Relaxed structures: P63/mmc LiO(10-10) on Fd-3m Ge(110)

4 cells of LiO(10-10) on 4 of Ge(110), with [1-213] along [1-10]; the film is strained by +0.9% and −4.4% in the plane and +1.1% along its normal. The learned potential PET-MAD placed the film on the substrate, for up to three pairs of terminations. DFT then relaxed up to 6 Å on each side of the interface, with the rest of the substrate held and the rest of the film rigid, and the same atoms of each slab alone.

The interface (88 Ge, 8 H, 96 Li and 96 O atoms), relaxed in r2SCAN+rVV10:
288
Lattice="-8.0016 0 0 -4.0008 -11.316 0 0 0 53.76" pbc="T T F"
H -7.991 -9.374 6.767
H -3.99 -9.374 6.767
H -10.001 -6.181 6.763
H -6 -6.181 6.763
H -7.991 -3.716 6.767
H -3.99 -3.716 6.767
H -6 -0.522 6.763
H -1.999 -0.522 6.763
Ge -7.998 -8.464 8.009
Ge -3.997 -8.464 8.009
Ge -9.998 -7.087 8.009
Ge -5.997 -7.087 8.009
Ge -7.998 -2.807 8.009
Ge -3.997 -2.807 8.009
Ge -5.997 -1.429 8.009
Ge -1.997 -1.429 8.009
Ge -9.998 -11.315 9.98
Ge -5.998 -11.315 9.98
Ge -7.998 -9.898 9.98
Ge -3.997 -9.898 9.98
Ge -9.998 -5.657 9.98
Ge -5.998 -5.657 9.98
Ge -7.998 -4.24 9.98
Ge -3.997 -4.24 9.98
Ge -8 -8.487 11.982
Ge -3.999 -8.487 11.982
Ge -9.999 -7.07 11.982
Ge -5.999 -7.07 11.982
Ge -8 -2.829 11.982
Ge -3.999 -2.829 11.982
Ge -5.999 -1.412 11.982
Ge -1.998 -1.412 11.982
Ge -8.002 -9.902 13.983
Ge -4.001 -9.902 13.983
Ge -6.001 -5.658 13.983
Ge -2 -5.658 13.983
Ge -8.002 -4.244 13.983
Ge -4.001 -4.244 13.983
Ge -6.001 0 13.983
Ge -2 0 13.983
Ge -8.002 -8.487 15.983
Ge -4.001 -8.487 15.983
Ge -10.002 -7.073 15.983
Ge -6.001 -7.073 15.983
Ge -8.002 -2.829 15.983
Ge -4.001 -2.829 15.983
Ge -6.001 -1.414 15.983
Ge -2 -1.414 15.983
Ge -8.002 -9.902 17.984
Ge -4.001 -9.902 17.984
Ge -6.001 -5.658 17.984
Ge -2 -5.658 17.984
Ge -8.002 -4.244 17.984
Ge -4.001 -4.244 17.984
Ge -6.001 0 17.984
Ge -2 0 17.984
Ge -8.002 -8.487 19.984
Ge -4.001 -8.487 19.984
Ge -10.002 -7.073 19.984
Ge -6.001 -7.073 19.984
Ge -8.002 -2.829 19.984
Ge -4.001 -2.829 19.984
Ge -6.001 -1.414 19.984
Ge -2 -1.414 19.984
Ge -8.002 -9.902 21.985
Ge -4.001 -9.902 21.985
Ge -6.001 -5.658 21.985
Ge -2 -5.658 21.985
Ge -8.002 -4.244 21.985
Ge -4.001 -4.244 21.985
Ge -6.001 0 21.985
Ge -2 0 21.985
Ge -4.029 -2.816 23.95
Ge -8.002 -8.509 24.004
Ge -4.006 -8.492 24.023
Ge -9.997 -7.07 23.979
Ge -6.026 -7.053 24.022
Ge -7.995 -2.815 23.982
Ge -6.009 -1.393 23.97
Ge -2.007 -1.426 23.975
Ge -1.971 -5.554 25.889
Ge -4.081 -4.289 25.921
Ge -7.996 -9.959 26.042
Ge -3.953 -9.977 26.044
Ge -1.979 -0.055 26.028
Ge -6.12 -5.68 26.081
Ge -8.039 -4.054 26.087
Ge -5.947 -0.125 26.059
Ge -4.025 -8.019 27.466
Ge -4.217 -2.491 27.546
Ge -7.949 -8.042 27.55
Ge -1.871 -1.865 27.71
Ge -10.002 -6.768 28.006
Ge -6.176 -1.239 28.312
Ge -5.983 -6.802 28.38
Ge -7.902 -3.16 28.47
Li -8.827 -10.897 30.148
Li -2.726 -5.226 30.175
Li -9.808 -8.018 30.284
Li -3.744 -2.36 30.257
O -9.985 -9.723 31.046
O -8.553 -9.193 30.96
O -3.977 -4.064 30.989
O -2.541 -3.525 31.042
O -3.54 -0.67 31.022
O -3.002 -6.883 31.126
O -9.574 -6.354 31.139
O -4.957 -1.224 31.109
Li -6.982 -10.138 31.947
Li -3.562 -8.733 32.005
Li -7.976 -7.281 31.984
Li -4.566 -5.914 31.953
Li -8.979 -4.486 31.96
Li -5.557 -3.109 31.975
Li -1.966 -1.647 31.978
Li -6.549 -0.253 31.991
O -5.466 -11.129 32.732
O -4.065 -10.574 32.745
O -6.485 -8.306 32.743
O -5.085 -7.751 32.74
O -8.464 -2.641 32.735
O -7.062 -2.089 32.732
Li -9.267 -9.439 32.804
O -7.47 -5.471 32.75
O -6.067 -4.92 32.751
Li -3.264 -3.79 32.802
Li -4.259 -0.951 32.844
Li -10.28 -6.608 32.878
O -9.481 -11.121 33.745
O -8.055 -10.579 33.726
Li -5.279 -9.443 33.68
O -9.057 -7.771 33.744
Li -6.268 -6.609 33.686
Li -7.274 -3.78 33.681
O -4.476 -2.645 33.737
O -3.051 -2.099 33.735
Li -8.267 -0.953 33.68
O -10.485 -8.309 33.754
O -3.49 -5.455 33.752
O -2.06 -4.917 33.759
Li -11.031 -10.147 34.615
Li -7.511 -8.73 34.61
Li -4.038 -7.322 34.619
Li -8.506 -5.894 34.616
Li -5.03 -4.49 34.612
Li -1.513 -3.077 34.61
Li -6.031 -1.668 34.611
Li -2.503 -0.239 34.612
Li -8.772 -10.853 35.518
O -5.984 -9.714 35.495
O -4.561 -9.166 35.496
Li -9.771 -8.027 35.524
O -6.984 -6.885 35.498
O -5.561 -6.338 35.5
Li -2.773 -5.195 35.526
O -7.982 -4.054 35.496
O -6.559 -3.507 35.497
Li -3.769 -2.369 35.517
O -0.98 -1.225 35.493
O -7.558 -0.679 35.495
Li -4.771 -10.854 36.436
O -9.993 -9.682 36.438
O -8.55 -9.197 36.439
Li -5.771 -8.025 36.436
O -2.992 -6.853 36.438
O -9.55 -6.368 36.439
Li -6.772 -5.196 36.436
O -3.992 -4.024 36.438
O -2.549 -3.539 36.439
Li -7.772 -2.367 36.436
O -4.992 -1.195 36.438
O -3.549 -0.71 36.439
Li -7.021 -10.151 37.33
Li -3.52 -8.735 37.334
Li -8.021 -7.322 37.33
Li -4.52 -5.906 37.334
Li -9.021 -4.493 37.33
Li -5.52 -3.077 37.334
Li -2.02 -1.664 37.33
Li -6.521 -0.248 37.334
O -5.492 -11.097 38.224
O -4.049 -10.612 38.227
Li -9.273 -9.439 38.228
O -6.492 -8.268 38.224
O -5.049 -7.783 38.227
Li -10.273 -6.61 38.228
O -7.492 -5.439 38.224
O -6.05 -4.954 38.227
Li -3.271 -3.781 38.228
O -8.493 -2.61 38.224
O -7.05 -2.125 38.227
Li -4.271 -0.952 38.228
O -9.493 -11.097 39.152
O -8.05 -10.612 39.154
Li -5.271 -9.439 39.151
O -10.493 -8.268 39.152
O -9.05 -7.783 39.154
Li -6.272 -6.61 39.151
O -3.492 -5.439 39.152
O -2.049 -4.954 39.154
Li -7.272 -3.781 39.151
O -4.492 -2.61 39.152
O -3.049 -2.125 39.154
Li -8.272 -0.952 39.151
Li -11.021 -10.149 40.049
Li -7.521 -8.737 40.044
Li -4.02 -7.32 40.049
Li -8.521 -5.908 40.044
Li -5.02 -4.491 40.049
Li -1.52 -3.079 40.044
Li -6.021 -1.662 40.049
Li -2.52 -0.249 40.044
Li -8.772 -10.854 40.942
O -5.992 -9.682 40.939
O -4.549 -9.197 40.941
Li -9.773 -8.025 40.942
O -6.992 -6.853 40.939
O -5.549 -6.368 40.941
Li -2.771 -5.196 40.942
O -7.993 -4.024 40.939
O -6.55 -3.539 40.941
Li -3.771 -2.367 40.942
O -0.991 -1.195 40.939
O -7.55 -0.71 40.941
Li -4.771 -10.854 41.865
O -9.993 -9.682 41.867
O -8.55 -9.197 41.868
Li -5.771 -8.025 41.865
O -2.992 -6.853 41.867
O -9.55 -6.368 41.868
Li -6.772 -5.196 41.865
O -3.992 -4.024 41.867
O -2.549 -3.539 41.868
Li -7.772 -2.367 41.865
O -4.992 -1.195 41.867
O -3.549 -0.71 41.868
Li -7.039 -10.173 42.752
Li -3.505 -8.711 42.752
Li -8.04 -7.344 42.752
Li -4.505 -5.882 42.752
Li -9.04 -4.515 42.752
Li -5.505 -3.053 42.752
Li -2.038 -1.686 42.752
Li -6.505 -0.224 42.752
O -5.481 -11.125 43.631
O -4.058 -10.583 43.632
O -6.481 -8.296 43.631
O -5.058 -7.754 43.632
O -7.481 -5.467 43.631
O -6.058 -4.925 43.632
O -8.481 -2.638 43.631
O -7.058 -2.096 43.632
Li -9.273 -9.44 43.683
Li -10.273 -6.611 43.683
Li -3.272 -3.782 43.683
Li -4.272 -0.953 43.683
Li -5.271 -9.441 44.537
Li -6.271 -6.612 44.537
Li -7.272 -3.783 44.537
Li -8.272 -0.954 44.537
O -9.476 -11.132 44.61
O -8.061 -10.578 44.61
O -10.476 -8.303 44.61
O -9.062 -7.749 44.61
O -3.475 -5.473 44.61
O -2.06 -4.92 44.61
O -4.475 -2.644 44.61
O -3.06 -2.091 44.61
Li -10.983 -10.128 45.356
Li -7.56 -8.757 45.351
Li -3.982 -7.299 45.356
Li -8.56 -5.928 45.351
Li -4.982 -4.47 45.356
Li -1.559 -3.099 45.351
Li -5.982 -1.641 45.356
Li -2.559 -0.27 45.351
O -5.992 -9.71 46.318
O -4.544 -9.173 46.32
O -6.993 -6.881 46.318
O -5.544 -6.344 46.32
O -7.993 -4.052 46.318
O -6.545 -3.515 46.32
O -0.991 -1.223 46.318
O -7.545 -0.686 46.32
Li -4.77 -10.854 47.08
Li -5.77 -8.025 47.08
Li -6.77 -5.197 47.08
Li -7.771 -2.368 47.08

The strained slab of P63/mmc LiO(10-10) alone (96 Li and 96 O atoms), relaxed in r2SCAN+rVV10:
192
Lattice="-8.0016 0 0 -4.0008 -11.316 0 0 0 30.24" pbc="T T F"
Li -8.784 -10.853 6.7
Li -9.785 -8.025 6.7
Li -2.784 -5.196 6.7
Li -3.783 -2.366 6.7
O -10.009 -9.708 7.462
O -8.56 -9.17 7.462
O -3.008 -6.879 7.462
O -9.56 -6.341 7.462
O -4.008 -4.05 7.461
O -2.559 -3.512 7.462
O -5.008 -1.221 7.462
O -3.558 -0.682 7.462
Li -6.987 -10.122 8.453
Li -3.58 -8.756 8.454
Li -7.987 -7.292 8.453
Li -4.581 -5.927 8.454
Li -8.987 -4.463 8.453
Li -5.581 -3.099 8.454
Li -1.986 -1.634 8.453
Li -6.581 -0.269 8.453
O -5.488 -11.131 9.186
O -4.079 -10.575 9.187
O -6.488 -8.302 9.186
O -5.079 -7.746 9.187
O -7.488 -5.473 9.186
O -6.08 -4.917 9.186
O -8.488 -2.644 9.185
O -7.08 -2.088 9.186
Li -9.285 -9.438 9.251
Li -10.285 -6.61 9.251
Li -3.284 -3.78 9.251
Li -4.284 -0.952 9.251
Li -5.284 -9.438 10.123
Li -6.284 -6.609 10.123
Li -7.285 -3.78 10.123
Li -8.285 -0.952 10.123
O -9.499 -11.123 10.169
O -8.07 -10.583 10.17
O -10.499 -8.294 10.17
O -9.071 -7.754 10.17
O -3.498 -5.465 10.17
O -2.069 -4.925 10.17
O -4.498 -2.636 10.17
O -3.07 -2.096 10.17
Li -11.05 -10.153 11.053
Li -7.521 -8.725 11.053
Li -4.048 -7.324 11.053
Li -8.521 -5.896 11.053
Li -5.048 -4.495 11.054
Li -1.52 -3.067 11.053
Li -6.048 -1.666 11.053
Li -2.52 -0.238 11.053
O -5.997 -9.711 11.932
O -4.572 -9.165 11.933
O -6.997 -6.882 11.932
O -5.573 -6.336 11.933
O -7.997 -4.053 11.932
O -6.573 -3.507 11.933
O -0.996 -1.224 11.932
O -7.573 -0.678 11.933
Li -8.786 -10.853 11.95
Li -9.786 -8.024 11.951
Li -2.785 -5.195 11.95
Li -3.785 -2.366 11.951
Li -4.785 -10.852 12.864
O -10.007 -9.681 12.866
O -8.564 -9.196 12.867
Li -5.785 -8.023 12.864
O -3.006 -6.852 12.866
O -9.564 -6.367 12.867
Li -6.785 -5.194 12.864
O -4.006 -4.022 12.866
O -2.562 -3.538 12.867
Li -7.786 -2.365 12.864
O -5.006 -1.194 12.866
O -3.563 -0.709 12.867
Li -7.035 -10.149 13.758
Li -3.534 -8.733 13.762
Li -8.035 -7.32 13.758
Li -4.534 -5.904 13.762
Li -9.035 -4.491 13.758
Li -5.534 -3.075 13.762
Li -2.034 -1.662 13.758
Li -6.534 -0.246 13.762
O -5.506 -11.095 14.652
O -4.063 -10.61 14.655
Li -9.286 -9.437 14.656
O -6.506 -8.266 14.652
O -5.063 -7.781 14.655
Li -10.286 -6.608 14.656
O -7.506 -5.437 14.652
O -6.063 -4.952 14.655
Li -3.285 -3.779 14.656
O -8.507 -2.608 14.652
O -7.064 -2.123 14.655
Li -4.285 -0.95 14.656
O -9.507 -11.095 15.58
O -8.064 -10.61 15.582
Li -5.285 -9.438 15.578
O -10.507 -8.266 15.58
O -9.064 -7.781 15.582
Li -6.285 -6.609 15.578
O -3.506 -5.437 15.58
O -2.062 -4.952 15.582
Li -7.286 -3.78 15.578
O -4.506 -2.608 15.58
O -3.063 -2.123 15.582
Li -8.286 -0.951 15.578
Li -11.035 -10.147 16.476
Li -7.535 -8.735 16.472
Li -4.034 -7.318 16.476
Li -8.535 -5.906 16.472
Li -5.034 -4.489 16.476
Li -1.534 -3.077 16.472
Li -6.034 -1.66 16.476
Li -2.534 -0.248 16.472
Li -8.786 -10.852 17.37
O -6.006 -9.68 17.367
O -4.563 -9.195 17.369
Li -9.786 -8.023 17.37
O -7.006 -6.851 17.367
O -5.563 -6.366 17.369
Li -2.785 -5.194 17.37
O -8.006 -4.022 17.367
O -6.563 -3.537 17.369
Li -3.785 -2.365 17.37
O -1.005 -1.193 17.367
O -7.564 -0.708 17.369
Li -4.785 -10.852 18.293
O -10.007 -9.681 18.294
O -8.564 -9.196 18.296
Li -5.785 -8.023 18.293
O -3.006 -6.852 18.294
O -9.564 -6.367 18.296
Li -6.785 -5.194 18.293
O -4.006 -4.022 18.294
O -2.562 -3.538 18.296
Li -7.786 -2.365 18.293
O -5.006 -1.194 18.294
O -3.563 -0.709 18.296
Li -7.053 -10.172 19.18
Li -3.519 -8.71 19.18
Li -8.053 -7.343 19.18
Li -4.519 -5.881 19.18
Li -9.053 -4.514 19.18
Li -5.519 -3.052 19.18
Li -2.052 -1.685 19.18
Li -6.519 -0.223 19.18
O -5.494 -11.123 20.058
O -4.071 -10.582 20.06
Li -9.287 -9.438 20.11
O -6.495 -8.294 20.058
O -5.072 -7.753 20.06
Li -10.287 -6.609 20.11
O -7.495 -5.465 20.058
O -6.072 -4.924 20.06
Li -3.286 -3.78 20.11
O -8.495 -2.636 20.058
O -7.072 -2.095 20.06
Li -4.286 -0.951 20.11
O -9.49 -11.13 21.037
O -8.075 -10.576 21.038
Li -5.285 -9.439 20.964
O -10.49 -8.301 21.037
O -9.075 -7.747 21.038
Li -6.285 -6.61 20.964
O -3.489 -5.472 21.037
O -2.074 -4.918 21.038
Li -7.285 -3.781 20.964
O -4.489 -2.643 21.037
O -3.074 -2.089 21.038
Li -8.286 -0.952 20.964
Li -10.997 -10.126 21.784
Li -7.574 -8.755 21.779
Li -3.995 -7.297 21.784
Li -8.574 -5.926 21.779
Li -4.996 -4.468 21.784
Li -1.573 -3.097 21.779
Li -5.996 -1.639 21.784
Li -2.573 -0.268 21.779
O -6.006 -9.708 22.746
O -4.558 -9.171 22.747
O -7.006 -6.879 22.746
O -5.558 -6.342 22.747
O -8.007 -4.05 22.746
O -6.558 -3.513 22.747
O -1.005 -1.221 22.746
O -7.558 -0.684 22.747
Li -4.784 -10.853 23.508
Li -5.784 -8.024 23.508
Li -6.784 -5.195 23.508
Li -7.784 -2.366 23.508
